Relaxed structures: Fd-3m TiW(111) [bcc (111)] on P63/m Si3N4(10-10)

4 cells of TiW(111) on 3 of Si3N4(10-10), with [1-21] along [1-210]; the film is strained by −2.2% and −2.9% in the plane and +2.8% along its normal. The learned potential PET-MAD placed the film on the substrate, for up to three pairs of terminations. DFT then relaxed up to 6 Å on each side of the interface, with the rest of the substrate held and the rest of the film rigid, and the same atoms of each slab alone.

The interface (72 N, 54 Si, 32 Ti and 32 W atoms), relaxed in r2SCAN+rVV10:
190
Lattice="0 7.5971 0 -8.7082 0 0 0 0 48" pbc="T T F"
N -6.529 3.792 7.281
N -3.626 3.792 7.281
N -0.723 3.792 7.281
N -6.533 6.566 7.399
N -3.63 6.566 7.399
N -0.727 6.566 7.399
Si -7.984 7.366 7.46
Si -5.082 7.366 7.46
Si -2.179 7.366 7.46
N -7.983 1.39 7.582
N -5.08 1.39 7.582
N -2.178 1.39 7.582
Si -6.531 2.332 7.987
Si -3.629 2.332 7.987
Si -0.726 2.332 7.987
Si -6.53 5.009 8.354
Si -3.628 5.009 8.354
Si -0.725 5.009 8.354
N -7.982 5.274 9.309
N -5.079 5.274 9.309
N -2.177 5.274 9.309
N -6.531 2.349 9.743
N -3.628 2.349 9.743
N -0.725 2.349 9.743
Si -7.982 2.409 10.686
Si -5.079 2.409 10.686
Si -2.177 2.409 10.686
Si -7.984 5.399 11.046
Si -5.081 5.399 11.046
Si -2.179 5.399 11.046
N -6.533 6.233 11.488
N -3.63 6.233 11.488
N -0.728 6.233 11.488
N -7.983 1.015 11.704
N -5.08 1.015 11.704
N -2.177 1.015 11.704
N -7.983 3.803 11.71
N -5.08 3.803 11.71
N -2.177 3.803 11.71
Si -6.531 0.215 12.197
Si -3.628 0.215 12.197
Si -0.726 0.215 12.197
Si -7.982 3.583 13.433
Si -5.08 3.583 13.433
Si -2.177 3.583 13.433
N -6.531 0 13.911
N -3.628 0 13.911
N -0.726 0 13.911
N -6.531 2.776 13.932
N -3.628 2.776 13.932
N -0.726 2.776 13.932
N -7.982 5.169 14.133
N -5.08 5.169 14.133
N -2.177 5.169 14.133
Si -6.531 6.005 14.582
Si -3.628 6.005 14.582
Si -0.726 6.005 14.582
Si -6.531 1.377 14.955
Si -3.628 1.377 14.955
Si -0.726 1.377 14.955
N -7.982 1.406 15.903
N -5.08 1.406 15.903
N -2.177 1.406 15.903
N -6.531 6.191 16.305
N -3.628 6.191 16.305
N -0.726 6.191 16.305
Si -7.982 6.22 17.254
Si -5.08 6.22 17.254
Si -2.177 6.22 17.254
Si -7.982 1.592 17.627
Si -5.08 1.592 17.627
Si -2.177 1.592 17.627
N -6.531 2.428 18.076
N -3.628 2.428 18.076
N -0.726 2.428 18.076
N -7.982 0 18.297
N -5.08 0 18.297
N -2.177 0 18.297
N -7.982 4.821 18.277
N -5.08 4.821 18.277
N -2.177 4.821 18.277
Si -6.531 4.014 18.776
Si -3.628 4.014 18.776
Si -0.726 4.014 18.776
Si -7.982 7.382 20.012
Si -5.08 7.382 20.012
Si -2.177 7.382 20.012
N -6.546 3.779 20.493
N -3.628 3.769 20.486
N -0.711 3.78 20.493
N -6.536 6.567 20.494
N -3.628 6.57 20.482
N -0.721 6.567 20.495
N -7.983 1.355 20.747
N -5.085 1.357 20.747
N -2.171 1.357 20.747
Si -6.535 2.196 21.2
Si -3.628 2.188 21.204
Si -0.722 2.197 21.2
Si -6.542 5.169 21.508
Si -3.628 5.168 21.482
Si -0.715 5.169 21.508
N -5.085 5.195 22.408
N -2.172 5.195 22.408
N -7.982 5.213 22.492
N -3.629 2.342 22.935
N -6.543 2.38 22.939
N -0.714 2.38 22.941
Si -7.982 2.43 23.91
Si -5.093 2.394 23.9
Si -2.164 2.394 23.901
Si -5.031 5.404 24.102
Si -2.226 5.404 24.102
Si -7.983 5.396 24.213
N -3.628 6.305 24.444
N -6.486 6.19 24.682
N -0.772 6.19 24.682
N -5.04 3.851 24.878
N -2.217 3.851 24.878
N -7.983 1.058 25.007
N -5.07 1.057 25.034
N -2.187 1.057 25.034
N -7.983 3.813 25.032
Si -3.628 0.106 25.51
Si -6.531 0.137 25.693
Si -0.726 0.136 25.695
Ti -3.63 3.014 26.233
Ti -6.384 4.645 26.433
Ti -0.874 4.644 26.434
Ti -7.983 2.245 26.801
W -7.983 6.705 27.774
W -3.629 6.744 27.877
W -5.784 2.878 28.105
W -1.476 2.876 28.102
W -5.855 0.317 28.532
W -1.404 0.317 28.534
W -3.63 4.191 28.657
W -7.984 4.2 28.818
Ti -3.63 1.511 29.415
Ti -5.775 5.458 29.489
Ti -1.484 5.459 29.489
Ti -7.983 1.572 29.611
Ti -7.984 6.652 30.542
Ti -5.801 2.888 30.621
Ti -1.458 2.889 30.618
Ti -3.63 6.678 30.555
W -5.803 0.334 31.49
W -1.456 0.334 31.49
W -7.984 4.145 31.533
W -3.629 4.152 31.483
W -7.984 1.61 32.424
W -3.63 1.61 32.424
W -5.807 5.409 32.424
W -1.453 5.409 32.424
Ti -5.807 2.876 33.368
Ti -1.452 2.876 33.368
Ti -7.984 6.675 33.368
Ti -3.63 6.675 33.368
Ti -5.807 0.344 34.309
Ti -1.453 0.344 34.309
Ti -7.984 4.143 34.309
Ti -3.63 4.143 34.309
W -7.984 1.61 35.251
W -3.63 1.61 35.251
W -5.807 5.409 35.251
W -1.453 5.409 35.251
W -5.807 2.878 36.175
W -1.453 2.878 36.175
W -7.984 6.676 36.175
W -3.63 6.676 36.175
Ti -5.806 0.346 37.102
Ti -1.452 0.346 37.102
Ti -7.984 4.144 37.102
Ti -3.629 4.144 37.102
Ti -7.983 1.614 38.066
Ti -3.628 1.614 38.066
Ti -5.806 5.413 38.066
Ti -1.451 5.413 38.066
W -5.804 2.886 39.07
W -1.45 2.886 39.07
W -7.981 6.684 39.07
W -3.627 6.684 39.07
W -5.802 0.358 39.797
W -1.447 0.358 39.797
W -7.979 4.157 39.797
W -3.625 4.157 39.797
Ti -7.98 1.622 40.831
Ti -3.626 1.622 40.831
Ti -5.803 5.42 40.831
Ti -1.449 5.42 40.831

The strained slab of Fd-3m TiW(111) [bcc (111)] alone (32 Ti and 32 W atoms), relaxed in r2SCAN+rVV10:
64
Lattice="0 7.5971 0 -8.7082 0 0 0 0 28" pbc="T T F"
Ti -7.984 1.319 7.006
Ti -3.63 1.319 7.006
Ti -5.807 5.118 7.006
Ti -1.453 5.118 7.006
W -5.808 2.583 8.043
W -1.454 2.583 8.043
W -7.985 6.381 8.043
W -3.631 6.381 8.043
W -5.808 0.054 8.757
W -1.454 0.054 8.757
W -7.985 3.853 8.757
W -3.631 3.853 8.757
Ti -7.985 1.324 9.755
Ti -3.631 1.324 9.755
Ti -5.808 5.122 9.755
Ti -1.454 5.122 9.755
Ti -5.808 2.599 10.719
Ti -1.454 2.599 10.719
Ti -7.985 6.397 10.719
Ti -3.631 6.397 10.719
W -5.809 0.066 11.646
W -1.455 0.066 11.646
W -7.986 3.864 11.646
W -3.632 3.864 11.646
W -7.986 1.341 12.586
W -3.632 1.341 12.586
W -5.809 5.139 12.586
W -1.455 5.139 12.586
Ti -5.809 2.607 13.53
Ti -1.454 2.607 13.53
Ti -7.986 6.406 13.53
Ti -3.631 6.406 13.53
Ti -5.809 0.075 14.47
Ti -1.455 0.075 14.47
Ti -7.986 3.873 14.47
Ti -3.632 3.873 14.47
W -7.986 1.341 15.413
W -3.632 1.341 15.413
W -5.809 5.14 15.413
W -1.455 5.14 15.413
W -5.809 2.609 16.337
W -1.455 2.609 16.337
W -7.986 6.407 16.337
W -3.632 6.407 16.337
Ti -5.809 0.077 17.264
Ti -1.454 0.077 17.264
Ti -7.986 3.875 17.264
Ti -3.631 3.875 17.264
Ti -7.985 1.345 18.228
Ti -3.631 1.345 18.228
Ti -5.807 5.144 18.228
Ti -1.453 5.144 18.228
W -5.806 2.617 19.232
W -1.452 2.617 19.232
W -7.983 6.415 19.232
W -3.629 6.415 19.232
W -5.804 0.089 19.959
W -1.449 0.089 19.959
W -7.981 3.888 19.959
W -3.627 3.888 19.959
Ti -7.982 1.353 20.992
Ti -3.628 1.353 20.992
Ti -5.805 5.151 20.992
Ti -1.451 5.151 20.992

The interface (72 N, 54 Si, 32 Ti and 32 W atoms), relaxed in r2SCAN+rVV10:
190
Lattice="0 7.5971 0 -8.7082 0 0 0 0 48" pbc="T T F"
N -6.529 3.792 7.436
N -3.626 3.792 7.436
N -0.723 3.792 7.436
N -6.533 6.566 7.554
N -3.63 6.566 7.554
N -0.727 6.566 7.554
Si -7.984 7.366 7.616
Si -5.082 7.366 7.616
Si -2.179 7.366 7.616
N -7.983 1.39 7.738
N -5.08 1.39 7.738
N -2.178 1.39 7.738
Si -6.531 2.332 8.142
Si -3.629 2.332 8.142
Si -0.726 2.332 8.142
Si -6.53 5.009 8.51
Si -3.628 5.009 8.51
Si -0.725 5.009 8.51
N -7.982 5.274 9.465
N -5.079 5.274 9.465
N -2.177 5.274 9.465
N -6.531 2.349 9.899
N -3.628 2.349 9.899
N -0.725 2.349 9.899
Si -7.982 2.409 10.841
Si -5.079 2.409 10.841
Si -2.177 2.409 10.841
Si -7.984 5.399 11.202
Si -5.081 5.399 11.202
Si -2.179 5.399 11.202
N -6.533 6.233 11.644
N -3.63 6.233 11.644
N -0.728 6.233 11.644
N -7.983 1.015 11.86
N -5.08 1.015 11.86
N -2.177 1.015 11.86
N -7.983 3.803 11.866
N -5.08 3.803 11.866
N -2.177 3.803 11.866
Si -6.531 0.215 12.353
Si -3.628 0.215 12.353
Si -0.726 0.215 12.353
Si -7.982 3.583 13.588
Si -5.08 3.583 13.588
Si -2.177 3.583 13.588
N -6.531 0 14.067
N -3.628 0 14.067
N -0.726 0 14.067
N -6.531 2.776 14.088
N -3.628 2.776 14.088
N -0.726 2.776 14.088
N -7.982 5.169 14.289
N -5.08 5.169 14.289
N -2.177 5.169 14.289
Si -6.531 6.005 14.738
Si -3.628 6.005 14.738
Si -0.726 6.005 14.738
Si -6.531 1.377 15.111
Si -3.628 1.377 15.111
Si -0.726 1.377 15.111
N -7.982 1.406 16.059
N -5.08 1.406 16.059
N -2.177 1.406 16.059
N -6.531 6.191 16.461
N -3.628 6.191 16.461
N -0.726 6.191 16.461
Si -7.982 6.22 17.41
Si -5.08 6.22 17.41
Si -2.177 6.22 17.41
Si -7.982 1.592 17.782
Si -5.08 1.592 17.782
Si -2.177 1.592 17.782
N -6.531 2.428 18.232
N -3.628 2.428 18.232
N -0.726 2.428 18.232
N -7.982 4.821 18.433
N -5.08 4.821 18.433
N -2.177 4.821 18.433
N -7.982 0 18.453
N -5.08 0 18.453
N -2.177 0 18.453
Si -6.531 4.014 18.932
Si -3.628 4.014 18.932
Si -0.726 4.014 18.932
Si -7.982 7.382 20.168
Si -5.08 7.382 20.168
Si -2.177 7.382 20.168
N -6.529 3.807 20.64
N -3.62 3.811 20.647
N -0.738 3.804 20.645
N -6.531 6.577 20.696
N -3.634 6.578 20.672
N -0.722 6.578 20.669
N -7.986 1.378 20.845
N -2.183 1.375 20.846
N -5.088 1.379 20.85
Si -6.539 2.216 21.299
Si -3.634 2.211 21.294
Si -0.731 2.205 21.295
Si -6.524 5.163 21.716
Si -3.625 5.184 21.71
Si -0.737 5.18 21.695
N -8 5.141 22.649
N -5.065 5.149 22.676
N -2.175 5.275 22.654
N -6.552 2.431 23.014
N -3.638 2.381 23.014
N -0.739 2.353 23.017
Si -8.008 2.424 23.977
Si -5.091 2.455 23.952
Si -2.189 2.466 23.95
Si -7.975 5.244 24.377
Si -5.062 5.247 24.437
Si -2.19 5.381 24.406
N -6.536 6.111 24.721
N -0.679 6.188 24.897
N -7.948 1.001 24.958
N -5.162 1.095 25.011
N -2.124 3.795 24.971
N -3.653 6.059 24.977
N -2.194 1.227 25.197
N -7.95 3.687 25.196
N -5.134 3.672 25.184
Si -6.513 0.053 25.447
Si -0.747 0.319 25.618
Si -3.806 1.049 26.189
Ti -6.538 2.405 26.37
Ti -1.964 2.935 26.73
Ti -0.177 5.96 27.014
Ti -3.75 6.195 26.967
Ti -4.394 3.693 27.311
Ti -8.362 3.712 27.679
Ti -6.298 7.44 27.974
Ti -1.864 7.581 27.993
W -4.134 1.235 28.644
W -8.445 1.253 28.69
W -1.987 4.923 28.698
W -6.285 4.971 28.763
W -6.307 2.474 29.547
W -1.928 2.455 29.593
W -8.438 6.254 29.68
W -4.131 6.31 29.652
Ti -4.111 3.742 30.497
Ti -8.485 3.74 30.572
Ti -1.923 7.543 30.625
Ti -6.279 7.56 30.608
Ti -8.45 1.239 31.505
Ti -4.13 1.24 31.484
Ti -6.285 4.991 31.497
Ti -1.942 5.013 31.478
W -6.287 2.485 32.445
W -1.932 2.485 32.445
W -8.463 6.284 32.445
W -4.109 6.284 32.445
W -8.463 3.751 33.381
W -4.109 3.751 33.381
W -6.286 7.55 33.381
W -1.932 7.55 33.381
Ti -8.463 1.219 34.325
Ti -4.109 1.219 34.325
Ti -6.286 5.018 34.325
Ti -1.932 5.018 34.325
Ti -6.286 2.485 35.265
Ti -1.932 2.485 35.265
Ti -8.463 6.284 35.265
Ti -4.109 6.284 35.265
W -8.465 3.754 36.195
W -4.111 3.754 36.195
W -6.287 7.552 36.195
W -1.933 7.552 36.195
W -8.464 1.223 37.122
W -4.11 1.223 37.122
W -6.287 5.022 37.122
W -1.933 5.022 37.122
Ti -6.286 2.489 38.044
Ti -1.932 2.489 38.044
Ti -8.463 6.287 38.044
Ti -4.109 6.287 38.044
Ti -8.461 3.758 39.128
Ti -4.107 3.758 39.128
Ti -6.284 7.556 39.128
Ti -1.93 7.556 39.128
W -8.46 1.227 39.854
W -4.106 1.227 39.854
W -6.283 5.026 39.854
W -1.929 5.026 39.854
W -6.285 2.494 40.596
W -1.931 2.494 40.596
W -8.462 6.293 40.596
W -4.108 6.293 40.596

The strained slab of Fd-3m TiW(111) [bcc (111)] alone (32 Ti and 32 W atoms), relaxed in r2SCAN+rVV10:
64
Lattice="0 7.5971 0 -8.7082 0 0 0 0 26.88" pbc="T T F"
Ti -6.341 2.439 6.595
Ti -1.987 2.439 6.595
Ti -8.518 6.238 6.595
Ti -4.164 6.238 6.595
Ti -8.515 3.702 7.535
Ti -4.161 3.702 7.535
Ti -6.338 7.5 7.535
Ti -1.984 7.5 7.535
W -8.515 1.173 8.317
W -4.161 1.173 8.317
W -6.338 4.971 8.317
W -1.984 4.971 8.317
W -6.338 2.445 9.264
W -1.984 2.445 9.264
W -8.516 6.243 9.264
W -4.162 6.243 9.264
Ti -8.515 3.709 10.232
Ti -4.161 3.709 10.232
Ti -6.338 7.508 10.232
Ti -1.984 7.508 10.232
Ti -8.515 1.167 11.136
Ti -4.161 1.167 11.136
Ti -6.338 4.965 11.136
Ti -1.984 4.965 11.136
W -6.338 2.435 12.098
W -1.984 2.435 12.098
W -8.515 6.234 12.098
W -4.161 6.234 12.098
W -8.515 3.701 13.034
W -4.161 3.701 13.034
W -6.338 7.5 13.034
W -1.984 7.5 13.034
Ti -8.515 1.169 13.978
Ti -4.161 1.169 13.978
Ti -6.338 4.967 13.978
Ti -1.984 4.967 13.978
Ti -6.338 2.435 14.918
Ti -1.984 2.435 14.918
Ti -8.515 6.234 14.918
Ti -4.161 6.234 14.918
W -8.516 3.704 15.848
W -4.162 3.704 15.848
W -6.339 7.502 15.848
W -1.985 7.502 15.848
W -8.516 1.173 16.775
W -4.162 1.173 16.775
W -6.339 4.971 16.775
W -1.985 4.971 16.775
Ti -6.338 2.439 17.697
Ti -1.984 2.439 17.697
Ti -8.515 6.237 17.697
Ti -4.161 6.237 17.697
Ti -8.512 3.708 18.781
Ti -4.158 3.708 18.781
Ti -6.335 7.506 18.781
Ti -1.981 7.506 18.781
W -8.512 1.177 19.507
W -4.158 1.177 19.507
W -6.335 4.975 19.507
W -1.98 4.975 19.507
W -6.337 2.444 20.249
W -1.983 2.444 20.249
W -8.514 6.243 20.249
W -4.16 6.243 20.249

The interface (72 N, 54 Si, 32 Ti and 32 W atoms), relaxed in r2SCAN+rVV10:
190
Lattice="0 7.5971 0 -8.7082 0 0 0 0 48" pbc="T T F"
N -6.529 3.792 7.387
N -3.626 3.792 7.387
N -0.723 3.792 7.387
N -6.533 6.566 7.505
N -3.63 6.566 7.505
N -0.727 6.566 7.505
Si -7.984 7.366 7.566
Si -5.082 7.366 7.566
Si -2.179 7.366 7.566
N -7.983 1.39 7.688
N -5.08 1.39 7.688
N -2.178 1.39 7.688
Si -6.531 2.332 8.093
Si -3.629 2.332 8.093
Si -0.726 2.332 8.093
Si -6.53 5.009 8.46
Si -3.628 5.009 8.46
Si -0.725 5.009 8.46
N -7.982 5.274 9.416
N -5.079 5.274 9.416
N -2.177 5.274 9.416
N -6.531 2.349 9.85
N -3.628 2.349 9.85
N -0.725 2.349 9.85
Si -7.982 2.409 10.792
Si -5.079 2.409 10.792
Si -2.177 2.409 10.792
Si -7.984 5.399 11.152
Si -5.081 5.399 11.152
Si -2.179 5.399 11.152
N -6.533 6.233 11.595
N -3.63 6.233 11.595
N -0.728 6.233 11.595
N -7.983 1.015 11.811
N -5.08 1.015 11.811
N -2.177 1.015 11.811
N -7.983 3.803 11.816
N -5.08 3.803 11.816
N -2.177 3.803 11.816
Si -6.531 0.215 12.303
Si -3.628 0.215 12.303
Si -0.726 0.215 12.303
Si -7.982 3.583 13.539
Si -5.08 3.583 13.539
Si -2.177 3.583 13.539
N -6.531 0 14.018
N -3.628 0 14.018
N -0.726 0 14.018
N -6.531 2.776 14.038
N -3.628 2.776 14.038
N -0.726 2.776 14.038
N -7.982 5.169 14.239
N -5.08 5.169 14.239
N -2.177 5.169 14.239
Si -6.531 6.005 14.688
Si -3.628 6.005 14.688
Si -0.726 6.005 14.688
Si -6.531 1.377 15.061
Si -3.628 1.377 15.061
Si -0.726 1.377 15.061
N -7.982 1.406 16.01
N -5.08 1.406 16.01
N -2.177 1.406 16.01
N -6.531 6.191 16.412
N -3.628 6.191 16.412
N -0.726 6.191 16.412
Si -7.982 6.22 17.36
Si -5.08 6.22 17.36
Si -2.177 6.22 17.36
Si -7.982 1.592 17.733
Si -5.08 1.592 17.733
Si -2.177 1.592 17.733
N -6.531 2.428 18.182
N -3.628 2.428 18.182
N -0.726 2.428 18.182
N -7.982 0 18.404
N -5.08 0 18.404
N -2.177 0 18.404
N -7.982 4.821 18.383
N -5.08 4.821 18.383
N -2.177 4.821 18.383
Si -6.531 4.014 18.883
Si -3.628 4.014 18.883
Si -0.726 4.014 18.883
Si -7.982 7.382 20.118
Si -5.08 7.382 20.118
Si -2.177 7.382 20.118
N -6.523 3.824 20.59
N -3.637 3.824 20.591
N -0.726 3.816 20.59
N -6.531 6.582 20.651
N -3.629 6.582 20.652
N -0.726 6.579 20.652
N -7.987 1.388 20.763
N -5.08 1.387 20.772
N -2.175 1.387 20.763
Si -6.538 2.219 21.206
Si -3.622 2.219 21.207
Si -0.727 2.217 21.228
Si -6.528 5.174 21.682
Si -3.632 5.174 21.683
Si -0.726 5.167 21.678
N -7.976 5.155 22.638
N -2.184 5.153 22.639
N -5.081 5.202 22.666
N -6.546 2.414 22.91
N -3.615 2.414 22.913
N -0.728 2.415 22.931
Si -5.081 2.346 23.787
Si -7.986 2.332 23.872
Si -2.175 2.332 23.878
Si -8.016 5.119 24.39
Si -5.081 5.15 24.426
Si -2.146 5.116 24.391
N -7.984 0.779 24.598
N -5.081 0.826 24.626
N -2.178 0.776 24.596
N -0.728 5.996 24.825
N -6.561 5.964 24.934
N -3.6 5.963 24.931
N -5.081 3.544 24.992
N -8.042 3.543 25.099
N -2.119 3.541 25.11
Si -6.538 0.143 25.286
Si -3.624 0.139 25.283
Si -0.727 0.077 25.354
W -0.704 2.796 26.709
W -5.068 2.651 26.812
W -7.258 6.334 27.162
W -2.871 6.339 27.157
W -5.065 0.015 27.743
W -7.231 3.737 27.701
W -2.894 3.738 27.684
W -0.711 0.101 27.866
Ti -7.213 1.29 28.514
Ti -2.916 1.291 28.512
Ti -5.063 5.001 28.549
Ti -0.712 4.992 28.559
Ti -5.062 2.527 29.609
Ti -0.712 2.503 29.599
Ti -7.261 6.31 29.713
Ti -2.87 6.309 29.706
W -7.24 3.763 30.541
W -2.889 3.764 30.54
W -5.065 7.588 30.546
W -0.712 7.595 30.631
W -7.234 1.26 31.465
W -2.897 1.26 31.465
W -5.065 5.03 31.455
W -0.712 5.019 31.454
Ti -5.066 2.512 32.434
Ti -0.711 2.512 32.434
Ti -7.242 6.311 32.434
Ti -2.888 6.311 32.434
Ti -7.243 3.778 33.374
Ti -2.889 3.778 33.374
Ti -5.066 7.577 33.374
Ti -0.712 7.577 33.374
W -7.243 1.246 34.317
W -2.889 1.246 34.317
W -5.066 5.045 34.317
W -0.712 5.045 34.317
W -5.066 2.512 35.253
W -0.712 2.512 35.253
W -7.243 6.311 35.253
W -2.889 6.311 35.253
Ti -7.243 3.78 36.172
Ti -2.889 3.78 36.172
Ti -5.066 7.578 36.172
Ti -0.712 7.578 36.172
Ti -7.245 1.249 37.117
Ti -2.891 1.249 37.117
Ti -5.068 5.048 37.117
Ti -0.714 5.048 37.117
W -5.068 2.518 38.069
W -0.714 2.518 38.069
W -7.245 6.316 38.069
W -2.891 6.316 38.069
W -7.243 3.785 39.046
W -2.889 3.785 39.046
W -5.066 7.583 39.046
W -0.712 7.583 39.046
Ti -7.246 1.26 39.832
Ti -2.892 1.26 39.832
Ti -5.069 5.058 39.832
Ti -0.715 5.058 39.832
Ti -5.076 2.533 40.721
Ti -0.722 2.533 40.721
Ti -7.253 6.331 40.721
Ti -2.899 6.331 40.721

The strained slab of Fd-3m TiW(111) [bcc (111)] alone (32 Ti and 32 W atoms), relaxed in r2SCAN+rVV10:
64
Lattice="0 7.5971 0 -8.7082 0 0 0 0 26.88" pbc="T T F"
W -5.071 2.423 6.655
W -0.717 2.423 6.655
W -7.248 6.221 6.655
W -2.894 6.221 6.655
W -7.248 3.683 7.386
W -2.894 3.684 7.386
W -5.071 7.482 7.386
W -0.717 7.482 7.386
Ti -7.248 1.141 8.102
Ti -2.894 1.141 8.101
Ti -5.071 4.939 8.101
Ti -0.717 4.939 8.101
Ti -5.071 2.411 9.194
Ti -0.717 2.411 9.194
Ti -7.248 6.21 9.194
Ti -2.894 6.21 9.194
W -7.248 3.683 10.111
W -2.894 3.683 10.111
W -5.072 7.481 10.111
W -0.717 7.481 10.111
W -7.249 1.163 10.993
W -2.894 1.163 10.993
W -5.072 4.962 10.993
W -0.718 4.962 10.993
Ti -5.072 2.44 11.961
Ti -0.717 2.44 11.961
Ti -7.248 6.238 11.961
Ti -2.894 6.238 11.961
Ti -7.249 3.706 12.902
Ti -2.895 3.706 12.902
Ti -5.072 7.505 12.902
Ti -0.718 7.505 12.902
W -7.249 1.174 13.845
W -2.895 1.174 13.845
W -5.072 4.972 13.845
W -0.718 4.972 13.845
W -5.072 2.44 14.78
W -0.718 2.44 14.78
W -7.249 6.238 14.78
W -2.895 6.238 14.78
Ti -7.249 3.707 15.7
Ti -2.895 3.707 15.7
Ti -5.072 7.506 15.7
Ti -0.718 7.506 15.7
Ti -7.251 1.177 16.645
Ti -2.897 1.177 16.645
Ti -5.074 4.975 16.645
Ti -0.72 4.975 16.645
W -5.074 2.445 17.596
W -0.72 2.445 17.596
W -7.252 6.244 17.596
W -2.897 6.244 17.596
W -7.249 3.712 18.574
W -2.894 3.712 18.574
W -5.072 7.511 18.574
W -0.718 7.511 18.574
Ti -7.252 1.187 19.36
Ti -2.897 1.187 19.36
Ti -5.075 4.986 19.36
Ti -0.721 4.986 19.36
Ti -5.082 2.46 20.248
Ti -0.728 2.46 20.248
Ti -7.259 6.259 20.248
Ti -2.905 6.259 20.248
